Relaxed structures from a DFT study of the reaction N-H* + ZrCl4 → N-ZrCl3* + HCl (first ligand exchange) on Si(100)-(2×1), with one NH2 and one H on each dimer, and every NH2 on the same side of the row

They can include metastable forms, forms that only their symmetry keeps from distorting, and reference structures, such as a clean host or a free molecule. Many lattices were held, and may come from another functional. Learned potentials proposed many of the starting structures, and made any amorphous part.

A slab (4 Cl, 28 H, 4 N, 56 Si and 1 Zr atoms), relaxed in r2SCAN+rVV10 with the first 32 atoms held:
93
Lattice="10.8715 0 0 0 10.8715 0 0 0 27.5" pbc="T T F"
H 0.806 0.806 6.006
H 6.239 0.804 6
H 1.912 1.912 6.006
H 7.35 1.914 6
H 3.524 3.524 6.006
H 8.957 3.522 6
H 4.63 4.63 6.006
H 10.068 4.632 6
H 0.804 6.239 6
H 6.242 6.242 6.006
H 7.348 7.348 6.006
H 1.914 7.35 6
H 3.522 8.957 6
H 8.959 8.959 6.006
H 4.632 10.068 6
H 10.066 10.066 6.006
Si 0 0 6.928
Si 5.436 0 6.928
Si 2.718 2.718 6.928
Si 8.154 2.718 6.928
Si 0 5.436 6.928
Si 5.436 5.436 6.928
Si 2.718 8.154 6.928
Si 8.154 8.154 6.928
Si 4.077 1.359 8.287
Si 9.513 1.359 8.287
Si 1.359 4.077 8.287
Si 6.795 4.077 8.287
Si 4.077 6.795 8.287
Si 9.513 6.795 8.287
Si 1.359 9.513 8.287
Si 6.795 9.513 8.287
Si 8.124 0.025 9.64
Si 5.447 2.698 9.645
Si 10.851 2.744 9.642
Si 8.181 5.419 9.64
Si 2.696 5.454 9.645
Si 0.025 8.119 9.637
Si 5.414 8.18 9.643
Si 2.747 10.855 9.641
Si 1.374 1.375 10.915
Si 4.066 4.073 10.935
Si 6.801 6.802 10.914
Si 9.503 9.497 10.893
Si 6.782 1.359 11.077
Si 9.52 4.086 11.077
Si 1.357 6.784 11.082
Si 4.081 9.52 11.08
Si 5.454 5.43 12.219
Si 8.153 8.162 12.243
Si 0.021 10.84 12.171
Si 2.703 2.73 12.283
Si 5.432 0.004 12.496
Si 8.15 2.725 12.451
Si 0.008 5.427 12.502
Si 2.73 8.141 12.459
Si 9.604 1.263 13.613
Si 6.728 4.147 13.72
Si 4.184 6.73 13.688
Si 9.434 6.867 13.724
Si 6.879 9.455 13.75
Si 1.29 9.574 13.683
Si 4 1.438 13.758
Si 1.449 4.036 13.811
Si 2.2 0.467 14.942
Si 0.487 2.169 14.897
Si 7.641 5.944 14.941
Si 10.379 8.661 14.919
Si 8.708 10.398 14.935
Si 4.943 3.235 14.961
Si 3.289 4.997 15.002
Si 5.946 7.67 14.974
H 2.532 0.008 16.32
H 5.368 2.86 16.343
H 9.769 3.165 16.295
H 8.031 5.558 16.332
H 10.764 8.312 16.323
N 10.503 2.477 16.488
N 8.539 0.117 16.585
N 3.118 5.652 16.591
N 5.621 8.145 16.605
H 9.934 1.621 16.67
H 2.662 6.551 16.686
H 7.783 0.773 16.764
H 5.203 9.052 16.77
H 5.195 7.453 17.211
H 8.514 10.281 17.312
H 2.845 5.042 17.352
Cl 2.46 2.605 17.718
Zr 0.258 3.093 18.618
Cl 8.726 3.345 18.694
Cl 0.763 5.32 19.174
Cl 0.402 1.555 20.366

A slab (4 Cl, 28 H, 4 N, 56 Si and 1 Zr atoms), relaxed in r2SCAN+rVV10 with the first 32 atoms held:
93
Lattice="10.8715 0 0 0 10.8715 0 0 0 27.5" pbc="T T F"
H 0.806 0.806 6.006
H 6.239 0.804 6
H 1.912 1.912 6.006
H 7.35 1.914 6
H 3.524 3.524 6.006
H 8.957 3.522 6
H 4.63 4.63 6.006
H 10.068 4.632 6
H 0.804 6.239 6
H 6.242 6.242 6.006
H 7.348 7.348 6.006
H 1.914 7.35 6
H 3.522 8.957 6
H 8.959 8.959 6.006
H 4.632 10.068 6
H 10.066 10.066 6.006
Si 0 0 6.928
Si 5.436 0 6.928
Si 2.718 2.718 6.928
Si 8.154 2.718 6.928
Si 0 5.436 6.928
Si 5.436 5.436 6.928
Si 2.718 8.154 6.928
Si 8.154 8.154 6.928
Si 4.077 1.359 8.287
Si 9.513 1.359 8.287
Si 1.359 4.077 8.287
Si 6.795 4.077 8.287
Si 4.077 6.795 8.287
Si 9.513 6.795 8.287
Si 1.359 9.513 8.287
Si 6.795 9.513 8.287
Si 8.126 0.027 9.642
Si 5.456 2.704 9.642
Si 10.849 2.739 9.642
Si 8.177 5.408 9.641
Si 2.698 5.459 9.646
Si 0.032 8.127 9.637
Si 5.411 8.179 9.641
Si 2.735 10.851 9.645
Si 1.359 1.367 10.924
Si 4.083 4.085 10.927
Si 6.785 6.785 10.908
Si 9.517 9.51 10.896
Si 6.789 1.368 11.079
Si 9.515 4.072 11.08
Si 1.367 6.799 11.083
Si 4.074 9.513 11.079
Si 2.732 2.719 12.237
Si 8.173 8.131 12.196
Si 10.866 10.861 12.223
Si 5.434 5.448 12.257
Si 5.419 0.018 12.473
Si 8.145 2.721 12.484
Si 0.021 5.419 12.468
Si 2.733 8.152 12.492
Si 9.608 1.304 13.718
Si 1.478 4.025 13.718
Si 6.713 4.151 13.74
Si 9.445 6.842 13.694
Si 6.869 9.427 13.651
Si 1.302 9.608 13.711
Si 3.991 1.438 13.753
Si 4.165 6.738 13.773
Si 8.696 10.304 14.836
Si 7.664 5.941 14.943
Si 10.401 8.618 14.893
Si 2.186 0.522 14.979
Si 0.494 2.282 14.958
Si 4.931 3.223 14.972
Si 3.246 4.954 15.021
Si 5.995 7.684 14.966
H 2.587 0.036 16.326
H 9.773 3.281 16.28
H 8.055 5.583 16.342
H 10.702 8.279 16.316
H 5.339 2.84 16.355
N 10.685 2.852 16.437
N 5.83 8.321 16.603
N 8.161 10.477 16.635
N 2.978 5.432 16.654
H 5.055 8.968 16.732
H 2.396 6.238 16.842
H 7.415 9.783 16.832
H 7.843 0.546 16.929
H 2.78 4.696 17.327
H 5.753 7.616 17.331
H 8.956 10.301 17.273
Cl 2.414 2.32 18.122
Cl 8.333 2.258 18.352
Zr 10.853 2.274 18.38
Cl 10.848 10.703 18.489
Cl 10.837 3.986 20.02

A slab (4 Cl, 28 H, 4 N, 56 Si and 1 Zr atoms), relaxed in r2SCAN+rVV10 with the first 32 atoms held:
93
Lattice="10.8715 0 0 0 10.8715 0 0 0 27.5" pbc="T T F"
H 0.806 0.806 6.006
H 6.239 0.804 6
H 1.912 1.912 6.006
H 7.35 1.914 6
H 3.524 3.524 6.006
H 8.957 3.522 6
H 4.63 4.63 6.006
H 10.068 4.632 6
H 0.804 6.239 6
H 6.242 6.242 6.006
H 7.348 7.348 6.006
H 1.914 7.35 6
H 3.522 8.957 6
H 8.959 8.959 6.006
H 4.632 10.068 6
H 10.066 10.066 6.006
Si 0 0 6.928
Si 5.436 0 6.928
Si 2.718 2.718 6.928
Si 8.154 2.718 6.928
Si 0 5.436 6.928
Si 5.436 5.436 6.928
Si 2.718 8.154 6.928
Si 8.154 8.154 6.928
Si 4.077 1.359 8.287
Si 9.513 1.359 8.287
Si 1.359 4.077 8.287
Si 6.795 4.077 8.287
Si 4.077 6.795 8.287
Si 9.513 6.795 8.287
Si 1.359 9.513 8.287
Si 6.795 9.513 8.287
Si 8.126 0.027 9.642
Si 5.456 2.704 9.643
Si 10.849 2.739 9.641
Si 8.177 5.407 9.641
Si 2.698 5.458 9.646
Si 0.032 8.127 9.637
Si 5.411 8.178 9.64
Si 2.735 10.851 9.646
Si 1.358 1.366 10.925
Si 4.082 4.083 10.928
Si 6.784 6.783 10.908
Si 9.517 9.511 10.897
Si 6.789 1.368 11.08
Si 9.515 4.07 11.08
Si 1.366 6.798 11.084
Si 4.073 9.511 11.079
Si 2.73 2.717 12.238
Si 8.173 8.129 12.193
Si 10.865 10.861 12.227
Si 5.433 5.446 12.258
Si 5.419 0.016 12.471
Si 8.147 2.719 12.486
Si 0.021 5.415 12.468
Si 2.733 8.149 12.492
Si 6.868 9.424 13.647
Si 9.608 1.303 13.726
Si 1.474 4.019 13.721
Si 6.713 4.149 13.74
Si 9.444 6.84 13.691
Si 1.302 9.606 13.711
Si 3.991 1.434 13.751
Si 4.162 6.733 13.775
Si 8.694 10.298 14.835
Si 7.663 5.941 14.942
Si 10.401 8.613 14.891
Si 2.19 0.517 14.98
Si 0.497 2.276 14.969
Si 4.932 3.218 14.97
Si 3.244 4.946 15.023
Si 5.992 7.682 14.963
H 2.596 0.029 16.325
H 9.799 3.285 16.311
H 8.054 5.585 16.341
H 10.701 8.272 16.313
H 5.34 2.835 16.354
N 10.704 2.839 16.459
N 5.821 8.325 16.597
N 8.154 10.457 16.633
N 2.977 5.406 16.662
H 5.05 8.978 16.716
H 7.405 9.764 16.823
H 7.84 0.525 16.933
H 2.381 6.2 16.859
H 2.79 4.66 17.328
H 5.732 7.624 17.327
H 8.948 10.272 17.27
Cl 2.428 2.272 18.153
Cl 8.346 2.207 18.362
Zr 10.866 2.215 18.39
Cl 10.865 10.641 18.438
Cl 10.83 3.863 20.092

A slab (4 Cl, 28 H, 4 N, 56 Si and 1 Zr atoms), relaxed in r2SCAN+rVV10 with the first 32 atoms held:
93
Lattice="10.8715 0 0 0 10.8715 0 0 0 27.5" pbc="T T F"
H 0.806 0.806 6.006
H 6.239 0.804 6
H 1.912 1.912 6.006
H 7.35 1.914 6
H 3.524 3.524 6.006
H 8.957 3.522 6
H 4.63 4.63 6.006
H 10.068 4.632 6
H 0.804 6.239 6
H 6.242 6.242 6.006
H 7.348 7.348 6.006
H 1.914 7.35 6
H 3.522 8.957 6
H 8.959 8.959 6.006
H 4.632 10.068 6
H 10.066 10.066 6.006
Si 0 0 6.928
Si 5.436 0 6.928
Si 2.718 2.718 6.928
Si 8.154 2.718 6.928
Si 0 5.436 6.928
Si 5.436 5.436 6.928
Si 2.718 8.154 6.928
Si 8.154 8.154 6.928
Si 4.077 1.359 8.287
Si 9.513 1.359 8.287
Si 1.359 4.077 8.287
Si 6.795 4.077 8.287
Si 4.077 6.795 8.287
Si 9.513 6.795 8.287
Si 1.359 9.513 8.287
Si 6.795 9.513 8.287
Si 8.13 0.029 9.642
Si 5.457 2.704 9.645
Si 10.844 2.74 9.643
Si 8.178 5.404 9.64
Si 2.7 5.456 9.645
Si 0.029 8.13 9.639
Si 5.414 8.175 9.639
Si 2.733 10.854 9.643
Si 1.353 1.365 10.924
Si 4.085 4.087 10.932
Si 6.784 6.777 10.906
Si 9.523 9.52 10.904
Si 6.806 1.379 11.08
Si 9.501 4.061 11.086
Si 1.359 6.789 11.078
Si 4.075 9.516 11.068
Si 10.856 0.012 12.247
Si 2.718 2.723 12.234
Si 8.173 8.128 12.185
Si 5.454 5.43 12.266
Si 5.435 0.021 12.449
Si 8.145 2.724 12.524
Si 0.002 5.412 12.466
Si 2.733 8.144 12.466
Si 6.866 9.423 13.631
Si 4.018 1.446 13.716
Si 1.446 4.015 13.729
Si 4.157 6.737 13.739
Si 9.429 6.835 13.69
Si 1.301 9.58 13.692
Si 9.588 1.302 13.781
Si 6.718 4.148 13.795
Si 8.691 10.271 14.834
Si 2.24 0.486 14.911
Si 5.971 7.693 14.94
Si 10.402 8.6 14.886
Si 0.553 2.209 14.963
Si 4.9 3.235 14.969
Si 3.228 4.957 14.978
Si 7.649 5.963 14.966
H 2.605 0.091 16.31
H 10.717 8.256 16.307
H 5.157 2.863 16.383
H 8.044 5.685 16.376
N 0.121 2.591 16.608
Cl 7.944 2.602 16.572
H 9.969 2.843 16.648
N 2.978 5.428 16.628
N 5.758 8.348 16.568
N 8.114 10.485 16.599
H 7.831 0.631 16.723
H 4.978 8.995 16.652
H 2.269 6.119 16.84
H 7.335 9.834 16.8
H 2.972 4.697 17.33
H 5.638 7.644 17.29
H 8.866 10.323 17.275
Zr 0.684 2.03 18.405
Cl 3.024 2.294 18.576
Cl 0.018 10.613 18.615
Cl 10.45 3.387 19.956

A slab (4 Cl, 28 H, 4 N, 56 Si and 1 Zr atoms), relaxed in r2SCAN+rVV10 with the first 32 atoms held:
93
Lattice="10.8715 0 0 0 10.8715 0 0 0 27.5" pbc="T T F"
H 0.806 0.806 6.005
H 6.239 0.804 6
H 1.912 1.912 6.005
H 7.35 1.914 6
H 3.524 3.524 6.005
H 8.957 3.522 6
H 4.63 4.63 6.005
H 10.068 4.632 6
H 0.804 6.239 6
H 6.242 6.242 6.005
H 7.348 7.348 6.005
H 1.914 7.35 6
H 3.522 8.957 6
H 8.959 8.959 6.005
H 4.632 10.068 6
H 10.066 10.066 6.005
Si 0 0 6.928
Si 5.436 0 6.928
Si 2.718 2.718 6.928
Si 8.154 2.718 6.928
Si 0 5.436 6.928
Si 5.436 5.436 6.928
Si 2.718 8.154 6.928
Si 8.154 8.154 6.928
Si 4.077 1.359 8.287
Si 9.513 1.359 8.287
Si 1.359 4.077 8.287
Si 6.795 4.077 8.287
Si 4.077 6.795 8.287
Si 9.513 6.795 8.287
Si 1.359 9.513 8.287
Si 6.795 9.513 8.287
Si 8.132 0.028 9.64
Si 5.459 2.7 9.644
Si 10.844 2.739 9.64
Si 8.171 5.412 9.644
Si 2.697 5.46 9.64
Si 0.025 8.131 9.642
Si 5.412 8.175 9.64
Si 2.74 10.846 9.642
Si 1.352 1.355 10.912
Si 4.083 4.089 10.919
Si 6.782 6.788 10.918
Si 9.517 9.52 10.911
Si 6.806 1.37 11.079
Si 9.502 4.066 11.079
Si 1.363 6.793 11.077
Si 4.079 9.509 11.078
Si 2.718 2.717 12.209
Si 8.155 8.153 12.207
Si 0.002 10.869 12.247
Si 5.433 5.438 12.262
Si 5.449 0.003 12.459
Si 8.153 2.719 12.509
Si 10.868 5.422 12.459
Si 2.735 8.136 12.479
Si 4.011 1.436 13.683
Si 1.431 3.994 13.703
Si 9.435 6.86 13.682
Si 6.877 9.44 13.701
Si 1.303 9.567 13.714
Si 9.591 1.28 13.76
Si 6.719 4.153 13.76
Si 4.149 6.722 13.764
Si 2.26 0.476 14.915
Si 0.555 2.173 14.937
Si 4.902 3.218 14.932
Si 7.653 5.97 14.931
Si 10.394 8.611 14.916
Si 8.696 10.316 14.935
Si 3.196 4.905 14.969
Si 5.966 7.675 14.968
H 2.689 0.133 16.302
H 5.178 2.828 16.345
H 8.042 5.697 16.344
H 10.736 8.18 16.302
N 2.707 5.099 16.626
N 5.775 8.164 16.625
N 8.285 10.684 16.649
H 7.341 0.194 16.708
N 0.192 2.577 16.654
Cl 8.043 2.837 16.664
H 10.692 3.524 16.722
H 2.009 5.793 16.86
H 5.083 8.865 16.859
H 1.056 2.594 17.197
H 8.255 9.821 17.192
H 3.418 5.077 17.345
H 5.791 7.451 17.343
Zr 9.441 1.425 18.071
Cl 0.258 10.597 18.051
Cl 7.814 0.596 19.605
Cl 10.283 3.038 19.611

A slab (4 Cl, 28 H, 4 N, 56 Si and 1 Zr atoms), relaxed in r2SCAN+rVV10 with the first 32 atoms held:
93
Lattice="10.8715 0 0 0 10.8715 0 0 0 27.5" pbc="T T F"
H 0.806 0.806 6.005
H 6.239 0.804 6
H 1.912 1.912 6.005
H 7.35 1.914 6
H 3.524 3.524 6.005
H 8.957 3.522 6
H 4.63 4.63 6.005
H 10.068 4.632 6
H 0.804 6.239 6
H 6.242 6.242 6.005
H 7.348 7.348 6.005
H 1.914 7.35 6
H 3.522 8.957 6
H 8.959 8.959 6.005
H 4.632 10.068 6
H 10.066 10.066 6.005
Si 0 0 6.928
Si 5.436 0 6.928
Si 2.718 2.718 6.928
Si 8.154 2.718 6.928
Si 0 5.436 6.928
Si 5.436 5.436 6.928
Si 2.718 8.154 6.928
Si 8.154 8.154 6.928
Si 4.077 1.359 8.287
Si 9.513 1.359 8.287
Si 1.359 4.077 8.287
Si 6.795 4.077 8.287
Si 4.077 6.795 8.287
Si 9.513 6.795 8.287
Si 1.359 9.513 8.287
Si 6.795 9.513 8.287
Si 8.131 0.021 9.639
Si 5.458 2.694 9.642
Si 10.85 2.745 9.642
Si 8.18 5.415 9.643
Si 2.69 5.457 9.64
Si 0.019 8.129 9.645
Si 5.414 8.178 9.639
Si 2.739 10.852 9.643
Si 1.359 1.366 10.919
Si 4.069 4.073 10.913
Si 6.801 6.803 10.913
Si 9.504 9.509 10.918
Si 6.803 1.361 11.077
Si 9.523 4.085 11.083
Si 1.348 6.781 11.081
Si 4.075 9.509 11.074
Si 5.438 5.434 12.21
Si 8.161 8.143 12.25
Si 10.87 10.87 12.222
Si 2.72 2.717 12.25
Si 8.172 2.721 12.471
Si 10.869 5.435 12.514
Si 2.712 8.138 12.462
Si 5.447 10.862 12.463
Si 9.595 1.283 13.723
Si 4.028 1.418 13.711
Si 6.729 4.156 13.689
Si 4.15 6.712 13.701
Si 6.856 9.432 13.721
Si 1.274 9.567 13.691
Si 1.438 3.999 13.766
Si 9.439 6.874 13.767
Si 2.252 0.448 14.904
Si 0.558 2.156 14.942
Si 4.983 3.193 14.923
Si 3.278 4.89 14.937
Si 7.62 5.942 14.936
Si 10.347 8.704 14.942
Si 5.915 7.633 14.963
Si 8.614 10.398 14.954
H 2.6 0.024 16.292
H 5.411 2.851 16.308
H 7.895 5.555 16.349
H 10.746 8.41 16.349
N 8.039 0.028 16.507
N 5.431 7.878 16.612
N 0.192 2.489 16.677
N 2.909 5.31 16.652
Cl 10.746 5.517 16.708
H 2.518 6.25 16.705
H 10.099 2.796 16.805
H 4.705 8.543 16.844
H 7.191 10.488 16.872
H 0.305 1.644 17.235
H 3.776 5.353 17.191
H 8.671 0.254 17.262
H 6.117 7.826 17.352
Cl 3.033 2.459 18.053
Zr 1.327 4.146 18.092
Cl 10.601 3.272 19.638
Cl 2.165 5.757 19.632

A slab (4 Cl, 28 H, 4 N, 56 Si and 1 Zr atoms), relaxed in r2SCAN+rVV10 with the first 32 atoms held:
93
Lattice="10.8715 0 0 0 10.8715 0 0 0 27.5" pbc="T T F"
H 0.806 0.806 6.006
H 6.239 0.804 6
H 1.912 1.912 6.006
H 7.35 1.914 6
H 3.524 3.524 6.006
H 8.957 3.522 6
H 4.63 4.63 6.006
H 10.068 4.632 6
H 0.804 6.239 6
H 6.242 6.242 6.006
H 7.348 7.348 6.006
H 1.914 7.35 6
H 3.522 8.957 6
H 8.959 8.959 6.006
H 4.632 10.068 6
H 10.066 10.066 6.006
Si 0 0 6.928
Si 5.436 0 6.928
Si 2.718 2.718 6.928
Si 8.154 2.718 6.928
Si 0 5.436 6.928
Si 5.436 5.436 6.928
Si 2.718 8.154 6.928
Si 8.154 8.154 6.928
Si 4.077 1.359 8.287
Si 9.513 1.359 8.287
Si 1.359 4.077 8.287
Si 6.795 4.077 8.287
Si 4.077 6.795 8.287
Si 9.513 6.795 8.287
Si 1.359 9.513 8.287
Si 6.795 9.513 8.287
Si 8.13 0.022 9.64
Si 5.458 2.693 9.643
Si 10.851 2.746 9.641
Si 8.178 5.418 9.645
Si 2.69 5.457 9.641
Si 0.018 8.13 9.645
Si 5.415 8.178 9.639
Si 2.743 10.85 9.643
Si 1.363 1.367 10.913
Si 4.069 4.073 10.913
Si 6.802 6.808 10.918
Si 9.5 9.507 10.919
Si 6.798 1.357 11.077
Si 9.524 4.087 11.081
Si 1.349 6.784 11.081
Si 4.08 9.51 11.077
Si -0.001 0.001 12.209
Si 2.72 2.716 12.25
Si 5.436 5.437 12.208
Si 8.153 8.156 12.261
Si 8.169 2.722 12.461
Si -0.001 5.437 12.511
Si 2.715 8.14 12.461
Si 5.452 10.856 12.476
Si 9.596 1.287 13.705
Si 4.023 1.414 13.713
Si 6.729 4.157 13.681
Si 4.151 6.713 13.704
Si 1.28 9.579 13.682
Si 1.438 3.999 13.763
Si 9.437 6.872 13.762
Si 6.866 9.443 13.759
Si 2.242 0.457 14.914
Si 0.546 2.163 14.941
Si 4.98 3.195 14.913
Si 3.274 4.891 14.939
Si 7.619 5.939 14.934
Si 10.37 8.689 14.933
Si 5.914 7.63 14.969
Si 8.678 10.395 14.969
H 2.584 0.021 16.299
H 5.416 2.853 16.298
H 7.9 5.544 16.344
H 10.764 8.408 16.344
N 8.468 0.018 16.622
N 5.416 7.84 16.621
N 0.149 2.522 16.66
H 10.077 2.901 16.734
N 2.913 5.29 16.657
Cl 10.757 5.547 16.737
H 2.532 6.233 16.73
H 7.758 0.704 16.847
H 4.722 8.542 16.843
H 0.128 1.655 17.199
H 3.78 5.314 17.196
H 6.123 7.821 17.345
H 8.5 10.183 17.346
Cl 3.017 2.425 18.026
Zr 1.32 4.119 18.094
Cl 10.605 3.253 19.646
Cl 2.181 5.721 19.636

A slab (28 H, 4 N and 56 Si atoms), relaxed in r2SCAN+rVV10 with the first 32 atoms held:
88
Lattice="10.8715 0 0 0 10.8715 0 0 0 27.5" pbc="T T F"
H 0.806 0.806 6.006
H 6.239 0.804 6
H 1.912 1.912 6.006
H 7.35 1.914 6
H 3.524 3.524 6.006
H 8.957 3.522 6
H 4.63 4.63 6.006
H 10.068 4.632 6
H 0.804 6.239 6
H 6.242 6.242 6.006
H 7.348 7.348 6.006
H 1.914 7.35 6
H 3.522 8.957 6
H 8.959 8.959 6.006
H 4.632 10.068 6
H 10.066 10.066 6.006
Si 0 0 6.928
Si 5.436 0 6.928
Si 2.718 2.718 6.928
Si 8.154 2.718 6.928
Si 0 5.436 6.928
Si 5.436 5.436 6.928
Si 2.718 8.154 6.928
Si 8.154 8.154 6.928
Si 4.077 1.359 8.287
Si 9.513 1.359 8.287
Si 1.359 4.077 8.287
Si 6.795 4.077 8.287
Si 4.077 6.795 8.287
Si 9.513 6.795 8.287
Si 1.359 9.513 8.287
Si 6.795 9.513 8.287
Si 8.131 0.024 9.642
Si 5.458 2.695 9.642
Si 10.849 2.741 9.643
Si 8.177 5.413 9.641
Si 2.695 5.459 9.642
Si 0.023 8.131 9.642
Si 5.413 8.177 9.642
Si 2.741 10.849 9.642
Si 1.359 1.359 10.917
Si 4.077 4.077 10.917
Si 6.795 6.795 10.915
Si 9.513 9.513 10.916
Si 6.795 1.359 11.079
Si 9.512 4.077 11.079
Si 1.359 6.795 11.079
Si 4.076 9.512 11.079
Si 2.72 2.715 12.234
Si 5.44 5.433 12.232
Si 8.157 8.151 12.23
Si 0.004 10.868 12.233
Si 8.16 2.712 12.478
Si 0.006 5.429 12.477
Si 2.724 8.147 12.477
Si 5.441 10.865 12.477
Si 9.606 1.295 13.724
Si 4.007 1.426 13.719
Si 1.449 4.011 13.726
Si 6.725 4.146 13.719
Si 4.17 6.73 13.722
Si 9.443 6.863 13.717
Si 6.886 9.446 13.721
Si 1.29 9.581 13.72
Si 2.208 0.507 14.931
Si 4.926 3.224 14.929
Si 7.645 5.943 14.93
Si 10.362 8.659 14.93
Si 0.521 2.236 14.968
Si 3.242 4.954 14.962
Si 5.958 7.672 14.964
Si 8.676 10.389 14.962
H 2.583 0.13 16.331
H 5.3 2.849 16.331
H 8.023 5.565 16.33
H 10.739 8.279 16.329
N 8.372 0.008 16.608
N 0.212 2.727 16.611
N 2.949 5.443 16.611
N 5.647 8.168 16.607
H 7.867 0.878 16.728
H 10.61 3.614 16.734
H 2.422 6.299 16.738
H 5.14 9.038 16.719
H 10.649 2.034 17.21
H 2.571 4.73 17.225
H 5.23 7.466 17.209
H 7.96 10.174 17.21

A slab (28 H, 4 N and 56 Si atoms), relaxed in r2SCAN+rVV10 with the first 32 atoms held:
88
Lattice="10.8715 0 0 0 10.8715 0 0 0 27.5" pbc="T T F"
H 0.806 0.806 6.006
H 6.239 0.804 6
H 1.912 1.912 6.006
H 7.35 1.914 6
H 3.524 3.524 6.006
H 8.957 3.522 6
H 4.63 4.63 6.006
H 10.068 4.632 6
H 0.804 6.239 6
H 6.242 6.242 6.006
H 7.348 7.348 6.006
H 1.914 7.35 6
H 3.522 8.957 6
H 8.959 8.959 6.006
H 4.632 10.068 6
H 10.066 10.066 6.006
Si 0 0 6.928
Si 5.436 0 6.928
Si 2.718 2.718 6.928
Si 8.154 2.718 6.928
Si 0 5.436 6.928
Si 5.436 5.436 6.928
Si 2.718 8.154 6.928
Si 8.154 8.154 6.928
Si 4.077 1.359 8.287
Si 9.513 1.359 8.287
Si 1.359 4.077 8.287
Si 6.795 4.077 8.287
Si 4.077 6.795 8.287
Si 9.513 6.795 8.287
Si 1.359 9.513 8.287
Si 6.795 9.513 8.287
Si 8.131 0.024 9.643
Si 5.459 2.693 9.64
Si 10.849 2.742 9.643
Si 8.176 5.416 9.642
Si 2.695 5.459 9.641
Si 0.02 8.132 9.642
Si 5.414 8.177 9.643
Si 2.744 10.848 9.641
Si 1.362 1.358 10.913
Si 4.078 4.075 10.912
Si 6.797 6.799 10.92
Si 9.508 9.511 10.919
Si 6.793 1.357 11.08
Si 9.51 4.078 11.079
Si 1.357 6.796 11.076
Si 4.081 9.515 11.081
Si 2.727 2.71 12.229
Si 5.441 5.429 12.227
Si 8.149 8.159 12.247
Si 0.009 10.863 12.226
Si 8.155 2.714 12.475
Si 0.002 5.434 12.476
Si 2.724 8.147 12.47
Si 5.448 10.863 12.486
Si 9.595 1.283 13.705
Si 4.01 1.426 13.721
Si 1.434 3.994 13.708
Si 6.722 4.145 13.722
Si 4.145 6.705 13.709
Si 9.44 6.865 13.724
Si 1.299 9.584 13.716
Si 6.869 9.435 13.757
Si 2.203 0.517 14.924
Si 4.923 3.23 14.934
Si 7.648 5.938 14.936
Si 10.374 8.66 14.928
Si 0.48 2.235 14.95
Si 3.199 4.924 14.957
Si 5.919 7.619 14.96
Si 8.684 10.383 14.964
H 2.578 0.132 16.324
H 5.303 2.856 16.334
H 8.015 5.571 16.339
H 10.747 8.287 16.332
N 10.813 2.77 16.505
N 8.446 0.037 16.615
N 2.673 5.246 16.591
N 5.395 7.856 16.611
H 1.812 5.777 16.67
H 7.734 0.743 16.77
H 4.623 8.496 16.756
H 10.266 2.113 17.049
H 0.611 3.259 17.086
H 3.371 5.673 17.192
H 6.109 8.035 17.306
H 8.361 10.192 17.325

A slab (3 Cl, 27 H, 4 N, 56 Si and 1 Zr atoms), relaxed in r2SCAN+rVV10 with the first 32 atoms held:
91
Lattice="10.8715 0 0 0 10.8715 0 0 0 27.5" pbc="T T F"
H 0.806 0.806 6.005
H 6.239 0.804 6
H 1.912 1.912 6.005
H 7.35 1.914 6
H 3.524 3.524 6.005
H 8.957 3.522 6
H 4.63 4.63 6.005
H 10.068 4.632 6
H 0.804 6.239 6
H 6.242 6.242 6.005
H 7.348 7.348 6.005
H 1.914 7.35 6
H 3.522 8.957 6
H 8.959 8.959 6.005
H 4.632 10.068 6
H 10.066 10.066 6.005
Si 0 0 6.928
Si 5.436 0 6.928
Si 2.718 2.718 6.928
Si 8.154 2.718 6.928
Si 0 5.436 6.928
Si 5.436 5.436 6.928
Si 2.718 8.154 6.928
Si 8.154 8.154 6.928
Si 4.077 1.359 8.287
Si 9.513 1.359 8.287
Si 1.359 4.077 8.287
Si 6.795 4.077 8.287
Si 4.077 6.795 8.287
Si 9.513 6.795 8.287
Si 1.359 9.513 8.287
Si 6.795 9.513 8.287
Si 8.132 0.031 9.64
Si 5.457 2.702 9.646
Si 10.845 2.737 9.641
Si 8.178 5.406 9.644
Si 2.696 5.459 9.64
Si 0.024 8.131 9.642
Si 5.414 8.174 9.636
Si 2.735 10.852 9.644
Si 1.35 1.361 10.924
Si 4.078 4.088 10.923
Si 6.788 6.785 10.909
Si 9.518 9.523 10.91
Si 6.81 1.378 11.08
Si 9.508 4.059 11.085
Si 1.356 6.785 11.076
Si 4.079 9.511 11.067
Si 2.71 2.728 12.229
Si 8.157 8.149 12.197
Si 5.447 5.43 12.252
Si 0.004 10.865 12.255
Si 5.445 0.012 12.444
Si 8.159 2.719 12.524
Si 10.87 5.41 12.472
Si 2.731 8.136 12.459
Si 4.019 1.442 13.681
Si 4.152 6.726 13.727
Si 9.434 6.858 13.674
Si 6.869 9.444 13.668
Si 1.306 9.554 13.709
Si 9.583 1.257 13.779
Si 1.44 4.007 13.75
Si 6.73 4.164 13.773
Si 2.277 0.46 14.904
Si 0.563 2.153 14.94
Si 4.921 3.214 14.94
Si 7.634 6.009 14.931
Si 5.94 7.707 14.938
Si 10.391 8.603 14.899
Si 3.245 4.938 14.982
Si 8.661 10.282 14.955
H 2.72 0.123 16.287
H 5.214 2.814 16.347
H 8.017 5.782 16.349
H 10.742 8.179 16.285
N 2.976 5.353 16.638
N 5.706 8.254 16.58
N 8.253 10.648 16.605
N 0.166 2.486 16.695
H 5.087 9.046 16.714
H 10.724 3.449 16.809
Cl 8.136 3.112 16.861
H 2.348 6.087 16.931
H 7.608 9.98 17.033
H 1.005 2.354 17.26
H 5.463 7.537 17.255
H 3.217 4.728 17.391
Zr 9.318 1.133 17.639
Cl 0.437 10.671 18.06
Cl 8.523 1.197 19.847
